Relaxed structures from a DFT study of H2S adsorbed on bare tetragonal SrTiO3(001), TiO2-ended

They can include metastable forms and reference structures, such as a clean host or a free molecule. Learned potentials proposed many of the starting structures, and made any amorphous part.

A slab (H2O64SSr16Ti24), relaxed in r2SCAN+rVV10 with the first 40 atoms held:
107
Lattice="11.0046 0 0 0 11.0046 0 0 0 25" pbc="T T F"
O 1.368 1.44 5.019
O 4.113 1.425 5.011
O 6.871 1.44 5.019
O 9.615 1.425 5.011
O 1.376 4.192 5.007
O 4.133 4.176 5
O 6.878 4.192 5.007
O 9.636 4.176 5
O 1.368 6.943 5.019
O 4.113 6.928 5.011
O 6.871 6.943 5.019
O 9.615 6.928 5.011
O 1.376 9.694 5.007
O 4.133 9.679 5
O 6.878 9.694 5.007
O 9.636 9.679 5
Ti 2.747 2.672 5.094
Ti 8.249 2.672 5.094
Ti 5.495 5.42 5.092
Ti 10.997 5.42 5.092
Ti 2.747 8.175 5.094
Ti 8.249 8.175 5.094
Ti 5.495 10.922 5.092
Ti 10.997 10.922 5.092
Sr -0.001 2.709 6.84
Sr 5.502 2.709 6.84
Sr 2.739 5.46 6.839
Sr 8.241 5.46 6.839
Sr -0.001 8.211 6.84
Sr 5.502 8.211 6.84
Sr 2.739 10.963 6.839
Sr 8.241 10.963 6.839
O 5.492 0.015 6.94
O 10.994 0.015 6.94
O 2.755 2.787 6.94
O 8.258 2.787 6.94
O 5.492 5.518 6.94
O 10.994 5.518 6.94
O 2.755 8.29 6.94
O 8.258 8.29 6.94
O 1.501 1.29 8.886
O 7 1.29 8.887
O 4.253 1.534 8.886
O 9.75 1.533 8.893
Ti 2.748 2.669 8.891
Ti 8.25 2.67 8.891
O 1.251 4.039 8.9
O 6.755 4.041 8.902
O 4.003 4.287 8.899
O 9.503 4.285 8.903
Ti 5.476 5.427 8.89
Ti 10.979 5.42 8.893
O 1.497 6.788 8.885
O 6.999 6.792 8.879
O 4.249 7.035 8.887
O 9.75 7.033 8.894
Ti 2.741 8.175 8.891
Ti 8.251 8.175 8.891
O 1.256 9.537 8.899
O 6.753 9.544 8.902
O 4.003 9.786 8.91
O 9.502 9.782 8.914
Ti 5.474 10.926 8.893
Ti 10.98 10.927 8.925
O 2.779 2.769 10.842
O 5.512 5.528 10.849
O 2.766 8.249 10.848
O 0.019 0.019 10.853
O 5.509 0.024 10.854
Sr 5.478 2.731 10.942
O 8.265 2.758 10.852
O 0.005 5.518 10.852
Sr 2.716 5.479 10.94
Sr 8.221 5.479 10.938
Sr 5.472 8.236 10.941
O 8.25 8.247 10.852
Sr 10.983 2.714 10.958
Sr 10.979 8.242 10.953
Sr 2.701 10.979 10.96
Sr 8.224 10.98 10.95
Ti 2.682 2.748 12.685
Ti 8.168 2.752 12.693
Ti 5.42 5.497 12.693
Ti 10.927 5.493 12.694
Ti 2.675 8.236 12.691
Ti 8.165 8.231 12.694
Ti 5.425 10.996 12.696
O 1.435 1.404 12.757
O 4.17 1.367 12.807
O 6.923 1.388 12.789
O 9.665 1.362 12.796
O 1.436 4.136 12.785
O 4.193 4.123 12.777
O 6.936 4.136 12.778
O 9.691 4.115 12.792
O 1.417 6.883 12.785
O 4.169 6.867 12.792
O 6.917 6.884 12.794
O 9.667 6.867 12.791
O 1.442 9.619 12.777
O 4.186 9.624 12.787
O 6.935 9.633 12.784
O 9.679 9.619 12.761
Ti 10.894 10.987 12.766
H 1.642 0.103 15.1
S 0.337 0.039 15.421
H 0.227 1.378 15.47

A slab (H2O64SSr16Ti24), relaxed in r2SCAN+rVV10 with the first 40 atoms held:
107
Lattice="11.0046 0 0 0 11.0046 0 0 0 25" pbc="T T F"
O 1.368 1.44 5.019
O 4.113 1.425 5.011
O 6.871 1.44 5.019
O 9.615 1.425 5.011
O 1.376 4.192 5.007
O 4.133 4.176 5
O 6.878 4.192 5.007
O 9.636 4.176 5
O 1.368 6.943 5.019
O 4.113 6.928 5.011
O 6.871 6.943 5.019
O 9.615 6.928 5.011
O 1.376 9.694 5.007
O 4.133 9.679 5
O 6.878 9.694 5.007
O 9.636 9.679 5
Ti 2.747 2.672 5.094
Ti 8.249 2.672 5.094
Ti 5.495 5.42 5.092
Ti 10.997 5.42 5.092
Ti 2.747 8.175 5.094
Ti 8.249 8.175 5.094
Ti 5.495 10.922 5.092
Ti 10.997 10.922 5.092
Sr -0.001 2.709 6.84
Sr 5.502 2.709 6.84
Sr 2.739 5.46 6.839
Sr 8.241 5.46 6.839
Sr -0.001 8.211 6.84
Sr 5.502 8.211 6.84
Sr 2.739 10.963 6.839
Sr 8.241 10.963 6.839
O 5.492 0.015 6.94
O 10.994 0.015 6.94
O 2.755 2.787 6.94
O 8.258 2.787 6.94
O 5.492 5.518 6.94
O 10.994 5.518 6.94
O 2.755 8.29 6.94
O 8.258 8.29 6.94
O 1.498 1.289 8.883
O 7.004 1.289 8.881
O 4.247 1.535 8.897
O 9.754 1.534 8.893
Ti 2.747 2.67 8.89
Ti 8.25 2.669 8.892
O 1.25 4.042 8.896
O 6.752 4.039 8.898
O 4 4.286 8.904
O 9.504 4.286 8.905
Ti 5.478 5.42 8.893
Ti 10.978 5.426 8.89
O 1.498 6.792 8.884
O 6.999 6.787 8.885
O 4.248 7.035 8.896
O 9.752 7.035 8.886
Ti 2.75 8.176 8.891
Ti 8.244 8.174 8.892
O 1.251 9.542 8.896
O 6.758 9.535 8.897
O 3.999 9.784 8.913
O 9.506 9.787 8.915
Ti 5.48 10.927 8.923
Ti 10.981 10.925 8.893
O 5.527 0.019 10.85
O 2.75 2.766 10.848
O 8.263 2.764 10.847
O 0.01 5.527 10.849
O 8.267 8.244 10.849
O 0.025 0.023 10.853
Sr 10.98 2.732 10.942
Sr 2.719 5.481 10.94
O 5.509 5.517 10.854
Sr 8.219 5.48 10.945
Sr 10.975 8.235 10.941
O 2.75 8.257 10.853
Sr 5.48 2.715 10.959
Sr 5.478 8.242 10.953
Sr 2.729 10.983 10.955
Sr 8.209 10.981 10.958
Ti 2.669 2.75 12.688
Ti 8.184 2.744 12.69
Ti 5.427 5.493 12.695
Ti 10.925 5.494 12.693
Ti 2.664 8.231 12.694
Ti 8.178 8.238 12.693
Ti 10.93 10.996 12.694
O 1.421 1.391 12.802
O 4.159 1.367 12.763
O 6.932 1.401 12.784
O 9.674 1.368 12.787
O 1.432 4.14 12.779
O 4.188 4.117 12.797
O 6.937 4.137 12.791
O 9.692 4.123 12.776
O 1.414 6.887 12.79
O 4.164 6.869 12.791
O 6.918 6.887 12.788
O 9.67 6.868 12.791
O 1.437 9.636 12.798
O 4.183 9.623 12.779
O 6.939 9.625 12.762
O 9.69 9.625 12.772
Ti 5.412 10.984 12.762
H 5.581 1.527 15.296
S 5.562 0.19 15.444
H 4.226 0.175 15.602

A slab (H2O64SSr16Ti24), relaxed in r2SCAN+rVV10 with the first 40 atoms held:
107
Lattice="11.0046 0 0 0 11.0046 0 0 0 25" pbc="T T F"
O 1.368 1.44 5.019
O 4.113 1.425 5.011
O 6.871 1.44 5.019
O 9.615 1.425 5.011
O 1.376 4.192 5.007
O 4.133 4.176 5
O 6.878 4.192 5.007
O 9.636 4.176 5
O 1.368 6.943 5.019
O 4.113 6.928 5.011
O 6.871 6.943 5.019
O 9.615 6.928 5.011
O 1.376 9.694 5.007
O 4.133 9.679 5
O 6.878 9.694 5.007
O 9.636 9.679 5
Ti 2.747 2.672 5.094
Ti 8.249 2.672 5.094
Ti 5.495 5.42 5.092
Ti 10.997 5.42 5.092
Ti 2.747 8.175 5.094
Ti 8.249 8.175 5.094
Ti 5.495 10.922 5.092
Ti 10.997 10.922 5.092
Sr -0.001 2.709 6.84
Sr 5.502 2.709 6.84
Sr 2.739 5.46 6.839
Sr 8.241 5.46 6.839
Sr -0.001 8.211 6.84
Sr 5.502 8.211 6.84
Sr 2.739 10.963 6.839
Sr 8.241 10.963 6.839
O 5.492 0.015 6.94
O 10.994 0.015 6.94
O 2.755 2.787 6.94
O 8.258 2.787 6.94
O 5.492 5.518 6.94
O 10.994 5.518 6.94
O 2.755 8.29 6.94
O 8.258 8.29 6.94
O 1.495 1.284 8.884
O 7.003 1.288 8.881
O 4.253 1.527 8.891
O 9.752 1.533 8.892
Ti 2.747 2.67 8.923
Ti 8.249 2.669 8.893
O 1.25 4.042 8.903
O 6.756 4.041 8.903
O 4.005 4.285 8.909
O 9.504 4.284 8.908
Ti 5.478 5.423 8.892
Ti 10.979 5.423 8.89
O 1.496 6.79 8.88
O 7 6.792 8.877
O 4.248 7.036 8.888
O 9.75 7.036 8.889
Ti 2.746 8.17 8.892
Ti 8.246 8.175 8.89
O 1.252 9.541 8.9
O 6.757 9.542 8.892
O 4.003 9.783 8.916
O 9.507 9.787 8.912
Ti 5.474 10.929 8.892
Ti 10.984 10.928 8.891
O 5.529 0.013 10.847
O 0.006 5.537 10.848
O 5.519 5.541 10.846
O 8.255 8.255 10.85
O 0.013 0.024 10.854
O 2.763 2.749 10.851
O 8.266 2.751 10.853
Sr 8.22 5.479 10.941
O 2.75 8.245 10.854
Sr 5.475 8.237 10.942
Sr 10.979 8.234 10.94
Sr 8.218 10.982 10.943
Sr 5.463 2.732 10.958
Sr 10.988 2.731 10.954
Sr 2.719 5.463 10.955
Sr 2.72 10.989 10.955
Ti 8.177 2.741 12.695
Ti 5.432 5.501 12.688
Ti 10.921 5.503 12.688
Ti 2.676 8.24 12.696
Ti 8.172 8.242 12.694
Ti 5.428 10.994 12.691
Ti 10.918 10.985 12.694
O 1.415 1.384 12.802
O 4.172 1.356 12.762
O 6.922 1.388 12.793
O 9.673 1.365 12.8
Ti 2.658 2.728 12.764
O 1.423 4.132 12.759
O 4.197 4.138 12.764
O 6.938 4.135 12.778
O 9.689 4.124 12.783
O 1.419 6.883 12.811
O 4.168 6.873 12.803
O 6.923 6.89 12.793
O 9.668 6.873 12.788
O 1.431 9.635 12.786
O 4.184 9.623 12.77
O 6.937 9.635 12.784
O 9.685 9.621 12.773
H 2.806 4.335 15.241
S 2.931 3.01 15.427
H 1.628 2.875 15.734

A slab (H2O64SSr16Ti24), relaxed in r2SCAN+rVV10 with the first 40 atoms held:
107
Lattice="11.0046 0 0 0 11.0046 0 0 0 25" pbc="T T F"
O 1.368 1.44 5.019
O 4.113 1.425 5.011
O 6.871 1.44 5.019
O 9.615 1.425 5.011
O 1.376 4.192 5.007
O 4.133 4.176 5
O 6.878 4.192 5.007
O 9.636 4.176 5
O 1.368 6.943 5.019
O 4.113 6.928 5.011
O 6.871 6.943 5.019
O 9.615 6.928 5.011
O 1.376 9.694 5.007
O 4.133 9.679 5
O 6.878 9.694 5.007
O 9.636 9.679 5
Ti 2.747 2.672 5.094
Ti 8.249 2.672 5.094
Ti 5.495 5.42 5.092
Ti 10.997 5.42 5.092
Ti 2.747 8.175 5.094
Ti 8.249 8.175 5.094
Ti 5.495 10.922 5.092
Ti 10.997 10.922 5.092
Sr -0.001 2.709 6.84
Sr 5.502 2.709 6.84
Sr 2.739 5.46 6.839
Sr 8.241 5.46 6.839
Sr -0.001 8.211 6.84
Sr 5.502 8.211 6.84
Sr 2.739 10.963 6.839
Sr 8.241 10.963 6.839
O 5.492 0.015 6.94
O 10.994 0.015 6.94
O 2.755 2.787 6.94
O 8.258 2.787 6.94
O 5.492 5.518 6.94
O 10.994 5.518 6.94
O 2.755 8.29 6.94
O 8.258 8.29 6.94
O 1.499 1.289 8.882
O 6.998 1.29 8.887
O 4.25 1.533 8.887
O 9.748 1.534 8.896
Ti 2.747 2.668 8.891
Ti 8.247 2.671 8.892
O 1.252 4.04 8.905
O 6.755 4.042 8.897
O 4.003 4.284 8.905
O 9.504 4.285 8.907
Ti 5.475 5.428 8.89
Ti 10.979 5.424 8.893
O 1.499 6.786 8.88
O 7.001 6.793 8.885
O 4.252 7.033 8.881
O 9.751 7.035 8.891
Ti 2.742 8.173 8.89
Ti 8.253 8.176 8.891
O 1.256 9.536 8.903
O 6.753 9.544 8.904
O 4.003 9.786 8.91
O 9.501 9.784 8.911
Ti 5.474 10.925 8.893
Ti 10.98 10.927 8.924
O 2.77 2.754 10.846
O 5.512 5.526 10.85
O 2.776 8.234 10.844
O 0.018 0.019 10.852
O 5.507 0.024 10.855
Sr 5.474 2.73 10.94
O 8.253 2.763 10.851
O 0.005 5.531 10.852
Sr 2.715 5.478 10.941
Sr 8.221 5.481 10.94
Sr 5.475 8.234 10.94
O 8.262 8.253 10.854
Sr 8.224 10.982 10.949
Sr 10.98 2.72 10.954
Sr 10.98 8.249 10.961
Sr 2.7 10.979 10.956
Ti 2.678 2.746 12.69
Ti 8.164 2.756 12.693
Ti 5.419 5.495 12.693
Ti 10.927 5.495 12.694
Ti 2.679 8.236 12.686
Ti 8.166 8.234 12.695
Ti 5.424 10.997 12.696
Ti 10.892 0.002 12.766
O 1.427 1.397 12.779
O 4.166 1.363 12.809
O 6.92 1.39 12.789
O 9.66 1.366 12.774
O 1.432 4.134 12.775
O 4.188 4.12 12.772
O 6.933 4.137 12.784
O 9.687 4.12 12.779
O 1.42 6.881 12.796
O 4.173 6.864 12.796
O 6.919 6.886 12.788
O 9.67 6.872 12.805
O 1.448 9.612 12.754
O 4.187 9.621 12.789
O 6.936 9.634 12.784
O 9.682 9.625 12.784
H 1.65 10.915 15.072
S 0.351 10.967 15.419
H 0.26 9.627 15.479
